Relaxed crystal structures

Na2GeVO5 (P4/nmm), relaxed in r2SCAN+U:
{"group": "P4/nmm", "origin": 2, "cell": {"a": 6.574, "c": 5.178}, "sites": [["Na", "4e", 0, 0, 0.5], ["Ge", "2a", 0.75, 0.25, 0], ["V", "2c", 0.25, 0.25, 0.0671], ["O", "8i", 0.25, 0.5333, 0.1972], ["O", "2c", 0.25, 0.25, 0.7497]]}

NaVO2 (Pnma), relaxed in r2SCAN+U:
{"group": "Pnma", "cell": {"a": 5.982, "b": 4.345, "c": 7.618}, "sites": [["Na", "4c", 0.0638, 0.25, 0.1157], ["V", "4c", 0.0669, 0.25, 0.6289], ["O", "4c", 0.3839, 0.25, 0.6646], ["O", "4c", 0.448, 0.25, 0.0972]]}

Na2GeVO5 (P4/nmm), relaxed in HSE06:
{"group": "P4/nmm", "origin": 2, "cell": {"a": 6.571, "c": 5.207}, "sites": [["Na", "4e", 0, 0, 0.5], ["Ge", "2a", 0.75, 0.25, 0], ["V", "2c", 0.25, 0.25, 0.0681], ["O", "8i", 0.25, 0.533, 0.1953], ["O", "2c", 0.25, 0.25, 0.7559]]}

Ge2V3O10 (P42/mnm), relaxed in r2SCAN+U:
{"group": "P4_2/mnm", "cell": {"a": 4.421, "c": 14.757}, "sites": [["V", "2a", 0, 0, 0], ["Ge", "4e", 0, 0, 0.2008], ["V", "4e", 0, 0, 0.3981], ["O", "4f", 0.2999, 0.2999, 0], ["O", "8j", 0.3035, 0.3035, 0.2021], ["O", "8j", 0.3035, 0.3035, 0.3972]]}

NaGeVO4 (Pnma), relaxed in r2SCAN+U:
{"group": "Pnma", "cell": {"a": 11.233, "b": 6.338, "c": 4.931}, "sites": [["V", "4a", 0, 0, 0], ["Na", "4c", 0.2725, 0.25, 0.9894], ["Ge", "4c", 0.0739, 0.25, 0.4259], ["O", "4c", 0.0725, 0.25, 0.7826], ["O", "4c", 0.4371, 0.25, 0.2649], ["O", "8d", 0.1319, 0.0237, 0.2671]]}

GeVO3 (R3c), relaxed in r2SCAN+U:
{"group": "R3c", "cell": {"a": 5.116, "c": 13.36}, "sites": [["Ge", "6a", 0, 0, 0], ["V", "6a", 0, 0, 0.2893], ["O", "18b", 0.0551, 0.3472, 0.0629]]}
